Relaxed structures from a DFT study of N on O's site in amorphous In-Ga oxide (In:Ga = 1:2)

They can include metastable forms and reference structures, such as a clean host or a free molecule. Learned potentials proposed many of the starting structures, and made any amorphous part.

A periodic cell (Ga48In24NO107, charge +1), relaxed in r2SCAN:
180
Lattice="12.9683 0 0 0 12.9683 0 0 0 12.9683" pbc="T T T"
In 8.82 5.789 0.029
O 6.491 12.475 0.027
O 10.931 10.143 0.146
In 10.33 2.861 0.425
O 6.852 5.208 0.383
Ga 4.45 2.467 0.578
O 3.404 11.275 0.559
Ga 4.74 12.534 0.607
In 3.678 5.797 0.678
O 10.183 7.194 0.688
Ga 1.329 11.735 0.697
O 12.2 5.025 0.819
Ga 7.924 0.395 0.963
O 9.162 11.938 0.986
Ga 0.86 4.201 1.146
O 5.153 9.137 1.067
O 1.06 9.937 1.082
O 12.447 12.258 1.062
Ga 12.687 1.151 1.221
O 6.146 2.174 1.273
Ga 6.976 9.64 1.262
O 1.639 0.4 1.462
Ga 6.971 3.817 1.53
O 8.943 4.087 1.512
Ga 11.708 6.608 1.661
O 2.965 7.495 1.672
Ga 11.104 11.169 1.711
O 10.946 1.58 1.883
O 3.376 2.586 2.081
O 0.503 2.695 2.122
O 2.053 5.098 2.203
O 4.877 5.17 2.289
O 4.555 0.108 2.383
O 8.443 9.23 2.38
O 6.558 11.04 2.456
O 0.094 7.388 2.631
Ga 3.939 8.785 2.574
Ga 2.852 0.934 2.692
O 8.024 0.604 2.829
Ga 0.465 9.342 2.791
O 11.607 9.668 2.86
O 10.502 6.195 3.13
Ga 1.815 6.808 3.084
In 8.453 11.402 3.249
O 6.971 3.696 3.345
Ga 9.088 7.767 3.272
O 10.502 11.897 3.38
Ga 5.878 6.151 3.493
N 7.721 6.501 3.515
Ga 5.155 11.671 3.475
In 6.287 1.628 3.647
In 3.499 4.116 3.599
In 9.011 4.387 3.576
O 5.133 7.884 3.678
O 2.049 8.647 3.664
In 10.31 1.043 3.757
O 3.957 10.348 3.751
O 0.945 10.953 3.855
Ga 0.236 2.752 3.967
O 12.472 1.102 4.232
O 2.517 0.515 4.444
O 9.996 2.951 4.576
O 12.397 4.258 4.609
O 2.48 5.797 4.618
O 4.46 2.527 4.732
O 5.885 12.723 4.736
O 8.146 5.834 4.805
Ga 11.262 6.499 4.813
O 10.053 8.025 4.91
In 11.061 10.127 4.868
Ga 2.306 10.158 4.853
O 1.843 3.177 4.955
O 5.078 5.346 4.964
O 8.965 10.535 5.09
In 0.661 12.638 5.135
O 0.023 6.665 5.285
O 7.103 2.248 5.463
Ga 0.906 4.955 5.618
In 5.238 8.675 5.562
O 9.554 0.439 5.665
Ga 3.029 1.751 5.79
In 5.779 3.703 6.008
O 3.205 9.087 6.07
O 12.654 9.277 6.058
Ga 3.612 6 6.212
O 10.419 5.684 6.276
O 6.141 10.387 6.337
O 11.915 11.754 6.307
In 10.95 3.603 6.363
Ga 8.822 6.797 6.359
O 7.429 8.155 6.37
Ga 7.936 9.92 6.428
Ga 8.328 1.526 6.532
O 1.72 11.329 6.464
Ga 0.495 7.705 6.736
In 5.585 12.312 6.787
Ga 10.888 0.209 6.896
O 11.855 1.768 6.996
O 3.873 4.329 7.041
O 1.873 6.311 7.029
O 4.791 7.209 6.965
O 1.643 1.095 7.089
O 4.205 0.846 7.157
O 0.113 4.09 7.207
O 9.185 2.867 7.429
O 7.667 5.763 7.426
Ga 0.062 10.561 7.457
O 7.355 0.295 7.553
Ga 2.968 9.506 7.829
Ga 0.428 2.264 8
O 6.118 3.205 8.024
O 9.608 7.733 8.039
O 8.743 10.485 7.998
O 1.221 8.954 8.142
O 3.825 11.132 8.146
Ga 2.437 12.543 8.131
O 12.503 6.877 8.185
In 6.457 7.261 8.228
O 9.997 12.883 8.489
In 7.971 4.119 8.59
Ga 4.586 4.456 8.736
In 1.104 5.263 8.738
Ga 10.768 6.501 8.742
O 11.76 9.698 8.744
Ga 9.964 9.379 8.832
Ga 8.21 12.126 8.764
O 0.783 11.704 8.873
In 5.094 1.465 9.04
O 10.018 4.878 9.013
O 3.988 8.757 9.192
O 6.25 11.692 9.172
O 1.412 3.215 9.356
O 5.757 5.718 9.418
Ga 5.188 10.187 9.501
O 12.503 1.422 9.6
O 3.075 5.374 9.619
Ga 12.924 8.304 9.576
O 6.647 8.851 9.598
O 3.251 0.375 9.68
Ga 10.866 0.635 9.943
O 4.448 3.128 10.002
O 1.118 6.957 10.34
O 9.788 2.105 10.404
Ga 10.492 3.858 10.421
O 11.404 7.155 10.468
In 3.263 7.282 10.486
O 6.506 1.065 10.56
O 7.574 3.813 10.647
O 12.329 4.18 10.557
Ga 0.051 11.432 10.581
O 9.488 9.302 10.654
O 8.346 12.144 10.661
O 11.31 12.107 10.926
Ga 0.159 2.485 10.981
Ga 7.957 2.08 11.113
In 2.821 3.747 11.054
Ga 7.725 8.595 11.088
O 0.096 9.588 11.052
Ga 6.489 12.201 11.091
O 5.101 10.762 11.299
Ga 2.601 0.496 11.381
In 6.134 5.322 11.413
O 7.856 6.814 11.4
O 1.77 2.079 11.785
In 12.809 5.824 11.769
O 1.367 12.107 11.777
O 2.777 8.83 11.916
O 4.566 6.652 11.958
In 9.545 11.177 12.015
O 10.08 4.455 12.066
In 10.929 8.404 12.097
O 4.048 0.921 12.537
O 1.639 4.848 12.493
Ga 1.056 8.893 12.537
O 7.654 9.742 12.528
O 12.176 2.088 12.574
O 4.334 4.006 12.593
Ga 4.134 9.837 12.616
O 8.564 1.7 12.805
O 12.78 7.585 12.911

A periodic cell (Ga48In24NO107, charge +1), relaxed in HSE06:
180
Lattice="12.9683 0 0 0 12.9683 0 0 0 12.9683" pbc="T T T"
O 6.465 12.484 0.002
In 8.824 5.781 0.057
O 10.914 10.141 0.144
In 10.287 2.823 0.432
O 6.863 5.179 0.374
O 3.396 11.284 0.515
Ga 4.428 2.473 0.6
Ga 4.719 12.546 0.581
In 3.702 5.79 0.692
O 10.197 7.18 0.668
Ga 1.325 11.745 0.686
O 12.214 5.056 0.803
Ga 7.897 0.379 0.952
O 9.14 11.938 0.962
Ga 0.857 4.219 1.147
O 5.161 9.15 1.063
O 1.063 9.947 1.072
O 12.444 12.263 1.053
Ga 12.677 1.157 1.21
O 6.12 2.179 1.298
Ga 6.987 9.64 1.25
O 1.624 0.397 1.478
Ga 6.964 3.808 1.542
O 8.937 4.081 1.54
Ga 11.706 6.608 1.666
O 3.001 7.479 1.698
Ga 11.126 11.159 1.706
O 10.943 1.579 1.89
O 3.367 2.571 2.109
O 0.487 2.707 2.108
O 2.065 5.097 2.199
O 4.884 5.162 2.309
O 4.534 0.081 2.361
O 8.438 9.208 2.376
O 6.575 11.031 2.453
O 0.11 7.388 2.611
Ga 3.977 8.77 2.577
Ga 2.85 0.914 2.699
O 8.003 0.587 2.815
Ga 0.489 9.335 2.784
O 11.639 9.688 2.874
O 10.496 6.211 3.128
Ga 1.826 6.804 3.083
In 8.464 11.396 3.226
Ga 9.065 7.758 3.294
O 6.976 3.682 3.354
O 10.493 11.895 3.353
Ga 5.875 6.134 3.528
Ga 5.163 11.665 3.45
In 3.495 4.103 3.605
In 9 4.368 3.594
N 7.712 6.497 3.573
In 6.303 1.626 3.659
O 5.148 7.876 3.702
O 2.049 8.633 3.679
O 3.97 10.338 3.721
In 10.335 1.033 3.759
O 0.981 10.944 3.842
Ga 0.249 2.739 3.956
O 12.484 1.091 4.237
O 2.506 0.505 4.45
O 9.998 2.94 4.569
O 12.398 4.231 4.609
O 2.471 5.778 4.621
O 4.446 2.513 4.743
O 5.856 12.73 4.716
O 8.17 5.831 4.812
Ga 11.244 6.499 4.816
Ga 2.334 10.151 4.84
O 1.845 3.163 4.942
O 10.049 8.024 4.913
In 11.056 10.112 4.866
O 5.066 5.31 4.978
O 8.974 10.533 5.071
In 0.659 12.603 5.103
O 0.004 6.651 5.288
O 7.087 2.239 5.483
Ga 0.898 4.948 5.603
In 5.261 8.687 5.57
O 9.582 0.455 5.661
Ga 3.019 1.731 5.795
In 5.73 3.659 6.031
O 3.251 9.132 6.073
O 12.632 9.273 6.058
Ga 3.612 5.997 6.213
In 10.964 3.593 6.341
O 10.413 5.664 6.265
O 6.163 10.406 6.31
O 11.918 11.755 6.292
Ga 8.827 6.789 6.385
O 7.443 8.162 6.386
Ga 7.953 9.924 6.421
Ga 8.344 1.528 6.523
O 1.705 11.33 6.456
Ga 0.475 7.702 6.732
In 5.62 12.332 6.768
Ga 10.911 0.217 6.895
O 4.806 7.209 6.94
O 11.871 1.781 7.002
O 1.88 6.343 7.02
O 1.679 1.116 7.128
O 3.865 4.344 7.069
O 4.249 0.85 7.161
O 0.141 4.101 7.195
O 9.191 2.878 7.411
Ga 0.063 10.562 7.444
O 7.392 0.27 7.526
O 7.681 5.786 7.472
Ga 2.964 9.511 7.831
Ga 0.44 2.284 8.01
O 6.111 3.223 8.038
O 9.643 7.726 8.038
O 8.767 10.478 7.989
O 1.218 8.961 8.123
Ga 2.422 12.536 8.15
O 12.511 6.869 8.193
In 6.443 7.262 8.226
O 3.798 11.133 8.173
O 10.012 12.89 8.481
In 7.983 4.113 8.575
In 1.132 5.288 8.714
O 11.768 9.695 8.741
Ga 4.586 4.468 8.757
Ga 10.782 6.497 8.769
Ga 9.977 9.369 8.833
Ga 8.226 12.115 8.754
O 0.77 11.712 8.867
O 10.011 4.888 9.045
In 5.061 1.476 9.052
O 3.989 8.75 9.186
O 6.259 11.672 9.153
O 1.374 3.266 9.375
O 5.732 5.748 9.434
Ga 5.186 10.183 9.495
O 12.492 1.449 9.607
O 3.072 5.385 9.633
Ga 12.934 8.315 9.572
O 6.644 8.834 9.6
O 3.239 0.383 9.687
Ga 10.864 0.647 9.938
O 4.415 3.13 10
O 1.133 6.974 10.329
O 9.77 2.104 10.405
Ga 10.471 3.861 10.449
O 6.507 1.053 10.524
O 11.421 7.174 10.472
In 3.278 7.283 10.493
O 7.548 3.812 10.616
O 12.293 4.194 10.617
Ga 0.045 11.445 10.574
O 8.345 12.124 10.648
O 9.495 9.293 10.654
O 11.305 12.115 10.916
Ga 0.13 2.508 10.995
O 0.12 9.608 11.037
Ga 7.937 2.089 11.102
In 2.808 3.763 11.064
Ga 7.732 8.597 11.084
Ga 6.492 12.193 11.067
O 5.111 10.752 11.288
Ga 2.58 0.52 11.38
In 6.166 5.363 11.41
O 7.86 6.825 11.441
O 1.747 2.1 11.771
In 12.845 5.851 11.764
O 1.351 12.131 11.772
O 2.79 8.817 11.927
O 4.565 6.635 11.966
In 9.547 11.181 12.008
O 10.006 4.403 12.092
In 10.932 8.404 12.102
O 4.019 0.944 12.542
O 1.636 4.857 12.494
Ga 1.063 8.912 12.521
O 7.657 9.739 12.521
O 12.14 2.076 12.575
O 4.3 4.001 12.613
Ga 4.14 9.842 12.608
O 8.52 1.701 12.802
O 12.789 7.609 12.889

A periodic cell (Ga48In24NO107, net moment 1 μB), relaxed in r2SCAN:
180
Lattice="12.9683 0 0 0 12.9683 0 0 0 12.9683" pbc="T T T"
O 11.015 10.178 0.134
O 6.547 12.538 0.059
O 6.872 4.804 0.224
In 8.675 5.944 0.204
In 10.396 3.052 0.513
O 10.354 7.168 0.508
O 3.515 11.23 0.577
Ga 4.439 2.487 0.727
In 3.74 5.834 0.735
Ga 4.808 12.512 0.663
O 12.166 4.931 0.811
Ga 1.296 11.683 0.804
O 9.294 12.025 0.909
Ga 8.03 0.399 0.959
O 5.319 8.955 0.965
Ga 0.871 4.182 1.131
O 1.095 9.87 1.064
Ga 12.632 1.141 1.204
O 12.453 12.253 1.174
Ga 7.268 9.218 1.325
O 1.709 0.368 1.439
O 6.076 2.194 1.611
Ga 7.146 3.712 1.612
Ga 11.713 6.566 1.589
N 7.799 7.345 1.639
O 9.014 4.141 1.709
Ga 11.043 11.154 1.741
O 10.9 1.594 1.857
O 3.044 7.524 1.885
O 0.499 2.656 2.098
O 3.319 2.516 2.184
O 2.059 5.107 2.174
O 4.867 5.254 2.38
Ga 4.394 8.563 2.523
O 8.843 9.457 2.527
O 6.575 10.765 2.471
O 4.572 12.956 2.477
O 0.079 7.31 2.575
O 7.965 0.528 2.839
Ga 2.848 0.835 2.76
Ga 0.479 9.292 2.791
O 11.681 9.729 2.923
O 10.457 6.283 3.049
Ga 1.797 6.792 3.157
Ga 8.952 7.699 3.185
In 8.383 11.385 3.33
O 7.01 4.179 3.406
O 10.442 11.895 3.404
Ga 5.181 11.436 3.453
In 3.509 4.111 3.594
O 1.22 10.985 3.561
In 10.266 1.037 3.721
In 6.121 1.385 3.668
Ga 6.122 5.882 3.674
O 5.528 7.733 3.736
O 4.037 10.04 3.686
In 9.068 4.596 3.783
Ga 0.268 2.651 3.948
O 1.682 8.486 4.021
O 12.447 1.027 4.198
O 7.953 6.439 4.333
O 2.465 0.463 4.516
O 9.912 2.924 4.533
O 12.391 4.131 4.587
O 2.447 5.706 4.646
O 4.407 2.426 4.679
Ga 11.241 6.603 4.715
Ga 2.333 10.046 4.788
O 5.825 12.5 4.779
O 9.996 8.031 4.927
In 10.918 10.078 4.867
In 0.592 12.444 4.933
O 1.827 3.108 4.99
O 5.046 5.219 5.059
O 8.887 10.616 5.218
O 7.079 2.215 5.312
O 12.914 6.548 5.317
Ga 0.872 4.87 5.593
In 5.29 8.621 5.595
O 9.557 0.444 5.652
Ga 2.972 1.715 5.849
O 10.147 5.511 5.804
In 5.622 3.481 6.059
Ga 8.745 6.848 6.128
O 3.342 9.171 6.09
O 12.463 9.191 6.077
Ga 3.608 5.945 6.245
In 10.947 3.539 6.275
O 1.536 11.113 6.268
O 11.864 11.731 6.273
O 7.421 8.215 6.419
Ga 8.277 1.497 6.454
Ga 7.863 10 6.542
O 6.053 10.344 6.562
Ga 0.487 7.704 6.664
Ga 10.892 0.213 6.88
In 5.44 12.293 6.879
O 11.878 1.764 6.993
O 1.886 6.369 7.012
O 4.807 7.146 6.993
O 4.374 1.113 7.134
O 3.773 4.261 7.104
O 0.112 4.1 7.215
O 7.675 5.739 7.211
O 1.699 1.138 7.253
O 9.161 2.838 7.338
Ga 0.017 10.526 7.38
O 7.327 0.277 7.521
Ga 2.951 9.716 7.78
O 3.64 11.434 7.949
Ga 0.407 2.311 8.045
O 6.13 3.224 8.039
O 9.62 7.709 8.008
O 12.497 6.877 8.143
O 1.239 8.989 8.072
O 8.739 10.502 8.083
In 6.547 7.224 8.175
Ga 2.33 12.696 8.374
In 8.007 4.144 8.462
O 10.005 12.929 8.49
Ga 4.592 4.489 8.743
In 1.146 5.324 8.705
Ga 10.776 6.531 8.799
Ga 9.988 9.356 8.81
O 11.779 9.717 8.751
Ga 8.224 12.181 8.767
O 0.772 11.712 8.878
O 10.036 4.883 8.964
In 5.104 1.53 9.114
O 3.982 8.962 9.168
O 6.197 11.695 9.183
O 1.368 3.312 9.427
O 5.811 5.732 9.366
Ga 0.013 8.327 9.512
O 12.531 1.437 9.619
O 3.114 5.414 9.605
O 6.737 8.764 9.625
Ga 5.394 10.082 9.597
O 3.263 0.464 9.839
Ga 10.881 0.664 9.957
O 4.53 3.227 10.095
O 1.177 6.999 10.274
O 11.473 7.169 10.447
In 3.335 7.333 10.424
O 9.791 2.106 10.462
O 7.638 3.806 10.497
Ga 10.349 3.929 10.494
O 6.534 1.079 10.588
O 12.203 4.172 10.621
O 9.56 9.265 10.637
Ga 0.068 11.446 10.608
O 8.349 12.138 10.657
O 11.326 12.117 10.916
Ga 0.129 2.534 11.013
O 0.162 9.592 11.028
In 2.832 3.781 11.093
Ga 7.827 8.54 11.136
Ga 6.516 12.222 11.129
Ga 7.971 2.136 11.159
In 6.191 5.271 11.346
O 7.842 6.755 11.37
O 5.252 10.707 11.36
Ga 2.594 0.525 11.564
In 12.816 5.828 11.723
O 1.749 2.119 11.825
O 1.37 12.094 11.85
O 4.564 6.552 11.919
O 2.895 8.805 11.928
In 9.562 11.138 12
O 9.897 4.532 12.123
In 11.081 8.461 12.062
O 1.587 4.852 12.465
Ga 1.16 8.885 12.492
O 12.139 2.083 12.579
O 7.813 9.701 12.561
O 4.085 0.941 12.66
O 4.212 3.973 12.724
Ga 4.258 9.8 12.669
O 8.454 1.887 12.925
O 12.922 7.558 12.854

A periodic cell (Ga48In24NO107, net moment 1 μB), relaxed in HSE06:
180
Lattice="12.9683 0 0 0 12.9683 0 0 0 12.9683" pbc="T T T"
O 6.529 12.54 0.039
O 11.013 10.178 0.122
O 6.86 4.815 0.223
In 8.682 5.932 0.224
In 10.326 2.999 0.499
O 10.362 7.157 0.505
O 3.527 11.23 0.548
Ga 4.796 12.519 0.649
Ga 4.416 2.486 0.751
O 12.186 4.965 0.798
In 3.768 5.821 0.753
Ga 1.268 11.7 0.789
O 9.296 12.025 0.88
Ga 8.013 0.372 0.953
O 5.335 8.958 0.975
Ga 0.868 4.2 1.132
O 1.094 9.889 1.052
Ga 12.612 1.161 1.195
O 12.438 12.274 1.163
Ga 7.286 9.213 1.327
O 1.701 0.359 1.456
O 6.055 2.216 1.639
Ga 7.1 3.746 1.633
Ga 11.717 6.567 1.594
N 7.818 7.337 1.647
O 8.985 4.128 1.707
Ga 11.039 11.164 1.728
O 10.888 1.602 1.864
O 3.079 7.504 1.902
O 0.486 2.667 2.088
O 3.311 2.502 2.214
O 2.067 5.108 2.175
O 4.874 5.229 2.4
Ga 4.415 8.559 2.532
O 8.844 9.449 2.54
O 6.588 10.752 2.495
O 4.568 12.943 2.466
O 0.095 7.324 2.554
O 7.93 0.494 2.826
Ga 2.848 0.816 2.767
Ga 0.489 9.296 2.78
O 11.698 9.761 2.929
O 10.465 6.274 3.054
Ga 1.805 6.793 3.152
Ga 8.956 7.694 3.201
In 8.392 11.372 3.335
O 7.018 4.2 3.424
Ga 5.185 11.433 3.447
O 10.428 11.906 3.383
In 3.5 4.103 3.604
O 1.232 10.978 3.558
In 10.281 1.033 3.724
In 6.114 1.373 3.676
Ga 6.114 5.875 3.708
O 4.044 10.037 3.675
In 9.069 4.595 3.767
O 5.531 7.725 3.757
Ga 0.272 2.645 3.938
O 1.685 8.486 4.013
O 12.452 1.023 4.2
O 7.963 6.438 4.343
O 2.45 0.461 4.52
O 9.904 2.924 4.511
O 12.386 4.111 4.593
O 4.395 2.421 4.696
O 2.439 5.694 4.65
Ga 11.235 6.583 4.726
Ga 2.34 10.039 4.784
O 5.776 12.511 4.78
O 10.004 8.02 4.926
In 10.927 10.062 4.862
In 0.588 12.425 4.908
O 1.823 3.102 4.978
O 5.039 5.198 5.076
O 8.914 10.608 5.216
O 7.057 2.204 5.318
O 12.909 6.539 5.321
O 9.571 0.463 5.65
Ga 0.866 4.859 5.584
In 5.3 8.629 5.6
Ga 2.962 1.705 5.85
O 10.145 5.496 5.805
In 5.6 3.46 6.075
Ga 8.749 6.838 6.136
O 3.365 9.195 6.088
O 12.457 9.188 6.077
In 10.937 3.521 6.247
O 1.526 11.108 6.247
Ga 3.607 5.944 6.251
O 11.87 11.737 6.263
Ga 8.271 1.49 6.448
O 7.433 8.212 6.434
Ga 7.885 9.992 6.537
O 6.083 10.355 6.512
Ga 0.477 7.7 6.668
Ga 10.905 0.219 6.876
In 5.443 12.284 6.88
O 11.877 1.78 6.997
O 1.897 6.397 7.012
O 4.82 7.149 6.975
O 4.38 1.099 7.149
O 3.774 4.276 7.126
O 0.139 4.111 7.21
O 7.694 5.747 7.242
O 1.715 1.166 7.277
O 9.149 2.844 7.319
Ga 0.024 10.528 7.37
O 7.338 0.25 7.504
Ga 2.955 9.716 7.78
O 3.63 11.438 7.933
O 6.124 3.234 8.044
O 9.653 7.707 8.007
Ga 0.409 2.338 8.051
O 1.241 8.999 8.062
O 8.757 10.493 8.078
O 12.509 6.873 8.152
In 6.541 7.214 8.167
Ga 2.336 12.704 8.375
In 8.013 4.135 8.459
O 10.008 12.94 8.481
In 1.173 5.344 8.691
O 11.79 9.719 8.745
Ga 4.593 4.494 8.762
Ga 10.789 6.528 8.813
Ga 10.004 9.349 8.809
Ga 8.234 12.169 8.755
O 0.774 11.727 8.867
O 10.022 4.896 8.995
In 5.084 1.539 9.117
O 3.984 8.957 9.172
O 6.202 11.662 9.171
O 1.341 3.354 9.443
O 5.804 5.744 9.376
Ga 0.022 8.336 9.512
O 12.515 1.472 9.619
O 3.118 5.425 9.62
O 6.744 8.735 9.627
Ga 5.409 10.055 9.606
O 3.265 0.455 9.847
Ga 10.878 0.68 9.948
O 4.495 3.217 10.089
O 1.189 7.009 10.267
O 11.488 7.189 10.447
In 3.337 7.332 10.443
O 9.778 2.113 10.457
O 7.614 3.803 10.485
Ga 10.342 3.937 10.513
O 6.536 1.062 10.553
O 9.571 9.262 10.636
Ga 0.07 11.458 10.592
O 8.347 12.113 10.643
O 12.182 4.193 10.661
O 11.328 12.128 10.896
Ga 0.109 2.558 11.021
O 0.191 9.613 11.01
Ga 7.955 2.135 11.145
In 2.821 3.791 11.102
Ga 7.845 8.541 11.134
Ga 6.519 12.209 11.108
In 6.224 5.317 11.345
O 7.86 6.763 11.4
O 5.277 10.683 11.358
Ga 2.582 0.54 11.561
In 12.842 5.848 11.724
O 1.731 2.127 11.807
O 1.359 12.113 11.845
O 4.563 6.538 11.929
O 2.909 8.797 11.942
In 9.575 11.141 11.984
O 9.853 4.496 12.143
In 11.079 8.454 12.073
O 1.582 4.851 12.461
Ga 1.166 8.908 12.478
O 12.106 2.086 12.577
O 7.834 9.687 12.565
O 4.064 0.953 12.671
O 4.175 3.962 12.749
Ga 4.274 9.795 12.672
O 12.928 7.586 12.829
O 8.434 1.852 12.904

A periodic cell (Ga48In24NO107, charge -1), relaxed in r2SCAN:
180
Lattice="12.9683 0 0 0 12.9683 0 0 0 12.9683" pbc="T T T"
O 6.934 4.601 0.138
O 11.021 10.164 0.122
O 6.533 12.523 0.058
In 8.576 5.949 0.341
In 10.391 3.035 0.527
O 3.5 11.248 0.542
O 10.311 7.139 0.559
Ga 4.451 2.514 0.714
In 3.646 5.856 0.666
Ga 4.798 12.525 0.678
O 12.185 4.934 0.798
Ga 1.325 11.7 0.79
O 9.268 11.981 0.929
Ga 8.009 0.371 0.978
O 5.276 8.949 0.967
Ga 0.88 4.178 1.133
O 1.099 9.888 1.064
O 12.466 12.251 1.148
Ga 12.642 1.138 1.226
Ga 7.23 8.953 1.388
O 1.706 0.381 1.464
O 6.069 2.144 1.613
Ga 7.164 3.638 1.617
Ga 11.686 6.532 1.62
Ga 11.071 11.156 1.729
O 9.019 4.065 1.764
O 10.903 1.57 1.868
N 7.526 7.062 1.919
O 2.986 7.554 1.852
O 0.503 2.66 2.108
O 3.339 2.559 2.181
O 2.051 5.12 2.166
O 4.854 5.287 2.232
Ga 4.3 8.632 2.519
O 8.788 9.341 2.522
O 6.539 10.722 2.528
O 4.562 12.967 2.482
O 0.059 7.318 2.563
Ga 2.859 0.88 2.764
Ga 0.466 9.306 2.786
O 7.956 0.5 2.853
O 11.662 9.717 2.897
O 10.465 6.217 3.087
Ga 1.774 6.805 3.141
Ga 6.267 6.101 3.239
Ga 8.928 7.6 3.194
In 8.395 11.299 3.252
O 6.952 4.223 3.365
O 10.442 11.882 3.391
Ga 5.173 11.448 3.481
In 3.608 4.195 3.562
O 3.925 10.136 3.623
O 1.149 11.002 3.598
In 10.251 1.021 3.734
In 6.114 1.383 3.695
O 5.445 7.831 3.723
In 9.009 4.556 3.824
Ga 0.289 2.662 3.963
O 1.674 8.505 4.007
O 12.448 1.044 4.211
O 2.484 0.518 4.523
O 8.04 6.381 4.455
O 9.938 2.926 4.551
O 12.406 4.143 4.591
O 2.441 5.727 4.614
O 4.463 2.503 4.7
Ga 11.249 6.576 4.747
Ga 2.319 10.069 4.783
O 5.764 12.538 4.811
O 5.066 5.374 4.899
O 10.044 8.027 4.945
In 10.932 10.06 4.859
O 1.844 3.134 4.998
In 0.616 12.49 4.975
O 8.904 10.612 5.193
O 7.139 2.273 5.274
O 12.941 6.562 5.303
Ga 0.9 4.88 5.579
In 5.318 8.587 5.611
O 9.553 0.445 5.673
Ga 3.028 1.784 5.849
In 5.779 3.72 5.909
O 10.236 5.535 5.945
O 3.36 9.184 6.069
O 12.496 9.216 6.078
Ga 3.642 5.98 6.166
Ga 8.787 6.84 6.173
In 10.974 3.546 6.288
O 1.564 11.137 6.287
O 11.875 11.751 6.294
O 7.446 8.21 6.449
Ga 8.27 1.512 6.462
Ga 7.887 9.997 6.521
O 6.076 10.341 6.533
Ga 0.504 7.715 6.653
Ga 10.888 0.221 6.902
In 5.43 12.268 6.893
O 11.881 1.768 7.014
O 3.83 4.301 7.014
O 1.914 6.394 6.988
O 4.814 7.147 7.026
O 4.323 1.053 7.159
O 1.7 1.16 7.244
O 0.137 4.107 7.211
O 7.673 5.715 7.215
O 9.181 2.832 7.348
Ga 0.029 10.547 7.392
O 7.31 0.305 7.542
Ga 2.956 9.712 7.764
O 6.142 3.249 7.923
O 9.615 7.701 8.038
O 3.655 11.414 7.979
Ga 0.416 2.318 8.052
O 12.509 6.887 8.138
O 1.245 8.998 8.076
O 8.749 10.506 8.076
In 6.565 7.212 8.187
Ga 2.365 12.72 8.354
In 8.018 4.127 8.463
O 9.992 12.944 8.512
Ga 4.619 4.503 8.666
In 1.169 5.348 8.675
Ga 10.793 6.52 8.792
Ga 9.98 9.353 8.83
O 11.772 9.719 8.752
Ga 8.217 12.178 8.771
O 0.784 11.735 8.874
In 5.165 1.556 9.046
O 10.03 4.89 9.009
O 3.992 8.955 9.154
O 6.209 11.679 9.165
O 1.355 3.339 9.433
O 5.834 5.712 9.367
Ga 0.01 8.339 9.519
O 12.534 1.444 9.634
O 3.134 5.418 9.561
O 6.74 8.745 9.645
Ga 5.402 10.07 9.589
O 3.288 0.484 9.829
Ga 10.881 0.671 9.981
O 4.545 3.236 10.017
O 1.186 6.997 10.264
O 11.481 7.18 10.444
In 3.34 7.337 10.398
O 9.803 2.114 10.499
O 7.63 3.773 10.472
O 6.543 1.074 10.572
Ga 10.322 3.96 10.556
Ga 0.071 11.463 10.602
O 12.186 4.176 10.668
O 9.532 9.241 10.656
O 8.331 12.093 10.671
O 11.32 12.112 10.921
Ga 0.122 2.542 11.029
In 2.849 3.776 11.041
O 0.188 9.612 11.011
Ga 6.498 12.225 11.124
Ga 7.975 2.132 11.181
Ga 7.801 8.49 11.168
O 5.263 10.7 11.348
In 6.16 5.218 11.353
Ga 2.61 0.542 11.542
O 7.8 6.716 11.454
In 12.846 5.839 11.723
O 1.758 2.137 11.814
O 1.374 12.123 11.842
O 4.559 6.556 11.889
O 2.89 8.809 11.916
In 9.527 11.09 12.023
In 11.032 8.413 12.096
O 9.854 4.541 12.184
O 1.632 4.872 12.467
Ga 1.152 8.903 12.487
O 12.151 2.083 12.602
O 4.082 0.953 12.665
O 4.232 3.97 12.659
O 7.818 9.556 12.654
Ga 4.257 9.805 12.658
O 12.91 7.576 12.841
O 8.464 1.839 12.934
